Relaxed structures: Hf2FeSi2

One point defect at a time was put into Hf2FeSi2: Hf vacancy (10-fold site); He interstitial. The perfect cell has 30 atoms. Its lattice was held, and the atoms relaxed.

Hf2FeSi2 (C2/m), relaxed in r2SCAN:
{"group": "C2/m", "cell": {"a": 9.716, "b": 3.879, "c": 9.332, "beta": 118.58}, "sites": [["Fe", "4i", 0.2248, 0.5, 0.8764], ["Hf", "4i", 0.0002, 0, 0.1733], ["Hf", "4i", 0.1863, 0, 0.6], ["Si", "4i", 0.0119, 0.5, 0.3746], ["Si", "4i", 0.1476, 0.5, 0.0723]]}

A neutral Hf vacancy (10-fold site) in Hf2FeSi2 (C2/m), 30-atom cell, relaxed in r2SCAN:
29
Lattice="-4.8579 -5.8192 0.0025 -4.8579 5.8192 0.0025 4.46 0 -8.1974" pbc="T T T"
Si 0.697 -3.916 -7.604
Si 0.74 0 -7.625
Si 0.697 3.916 -7.604
Fe 1.689 -1.961 -7.184
Fe -3.1 0 -7.156
Fe 1.689 1.961 -7.184
Hf -1.168 -1.934 -6.763
Hf -1.168 1.934 -6.763
Si -1.925 -3.977 -5.212
Si -1.925 3.977 -5.212
Si -1.947 0 -5.092
Hf -3.979 -1.941 -4.925
Hf 0.878 0 -4.935
Hf -3.979 1.941 -4.925
Hf -1.263 -1.963 -3.27
Hf -1.263 1.963 -3.27
Hf -6.124 0 -3.238
Si -3.286 -3.883 -3.085
Si -3.321 0 -3.061
Si -3.286 3.883 -3.085
Hf -4.114 -1.971 -1.411
Hf 0.743 0 -1.4
Hf -4.114 1.971 -1.411
Fe -6.959 -1.948 -1.015
Fe -2.136 0 -1.038
Fe -6.959 1.948 -1.015
Si -5.963 0 -0.563
Si -5.983 -3.918 -0.536
Si -5.983 3.918 -0.536

A neutral Hf vacancy (10-fold site) in Hf2FeSi2 (C2/m), 30-atom cell, relaxed in PBEsol:
29
Lattice="-4.8403 -5.7876 -0.0011 -4.8403 5.7876 -0.0011 4.4378 0 -8.162" pbc="T T T"
Si 0.679 -3.897 -7.571
Si 0.722 0 -7.596
Si 0.679 3.897 -7.571
Fe 1.678 -1.949 -7.146
Fe -3.094 0 -7.119
Fe 1.678 1.949 -7.146
Hf -1.164 -1.926 -6.732
Hf -1.164 1.926 -6.732
Si -1.904 -3.974 -5.202
Si -1.904 3.974 -5.202
Si -1.933 0 -5.07
Hf -3.962 -1.933 -4.911
Hf 0.872 0 -4.921
Hf -3.962 1.933 -4.911
Hf -1.26 -1.959 -3.253
Hf -1.26 1.959 -3.253
Hf -6.104 0 -3.22
Si -3.279 -3.863 -3.08
Si -3.315 0 -3.051
Si -3.279 3.863 -3.08
Hf -4.106 -1.963 -1.412
Hf 0.73 0 -1.403
Hf -4.106 1.963 -1.412
Fe -6.942 -1.937 -1.023
Fe -2.131 0 -1.042
Fe -6.942 1.937 -1.023
Si -5.942 0 -0.562
Si -5.96 -3.895 -0.535
Si -5.96 3.895 -0.535

A neutral He interstitial in Hf2FeSi2 (C2/m), 30-atom cell, relaxed in r2SCAN:
31
Lattice="-4.8579 -5.8192 0.0025 -4.8579 5.8192 0.0025 4.46 0 -8.1974" pbc="T T T"
Si 0.799 -3.879 -7.59
Si 0.799 0.018 -7.599
Si 0.799 3.861 -7.599
Fe 1.813 -1.928 -7.192
Fe -3.045 -0.012 -7.189
Fe 1.853 1.94 -7.188
Hf -1.175 1.94 -6.854
Hf -1.075 -1.941 -6.775
Hf -5.933 0.001 -6.772
He 0.095 1.94 -5.256
Si -1.864 -3.879 -5.118
Si -1.849 0.002 -5.117
Si -1.849 3.877 -5.117
Hf -3.86 -1.842 -4.913
Hf 0.998 -0.098 -4.915
Hf -3.874 1.94 -4.902
Hf -1.157 -1.945 -3.274
Hf -6.015 0.006 -3.271
Hf -1.222 1.94 -3.167
Si -3.183 -3.879 -3.067
Si -3.208 0.006 -3.046
Si -3.208 3.873 -3.046
Hf -3.988 -1.937 -1.421
Hf -8.846 -0.002 -1.419
Hf -4.008 1.94 -1.405
Fe -6.891 -1.955 -1.005
Fe -2.034 0.015 -1.007
Fe -6.901 1.94 -1.013
Si -5.851 -3.879 -0.555
Si -5.881 -0.014 -0.607
Si -5.881 3.893 -0.607

A neutral He interstitial in Hf2FeSi2 (C2/m), 30-atom cell, relaxed in PBEsol:
31
Lattice="-4.8403 -5.7876 -0.0011 -4.8403 5.7876 -0.0011 4.4378 0 -8.162" pbc="T T T"
Si 0.789 -3.858 -7.558
Si 0.786 0.017 -7.573
Si 0.786 3.841 -7.573
Fe 1.806 -1.916 -7.152
Fe -3.034 -0.013 -7.153
Fe 1.838 1.929 -7.148
Hf -1.161 1.929 -6.822
Hf -1.069 -1.929 -6.747
Hf -5.909 0 -6.748
He 0.081 1.929 -5.2
Si -1.851 -3.858 -5.101
Si -1.842 0.001 -5.1
Si -1.842 3.858 -5.1
Hf -3.851 -1.838 -4.905
Hf 0.989 -0.091 -4.904
Hf -3.862 1.929 -4.89
Hf -1.157 -1.932 -3.26
Hf -5.997 0.003 -3.262
Hf -1.219 1.929 -3.155
Si -3.174 -3.858 -3.055
Si -3.206 0.006 -3.041
Si -3.206 3.852 -3.041
Hf -3.98 -1.928 -1.423
Hf -8.82 -0.002 -1.424
Hf -4.005 1.929 -1.407
Fe -6.868 -1.946 -1.017
Fe -2.028 0.016 -1.016
Fe -6.879 1.929 -1.02
Si -5.827 -3.858 -0.553
Si -5.856 -0.013 -0.609
Si -5.856 3.871 -0.609
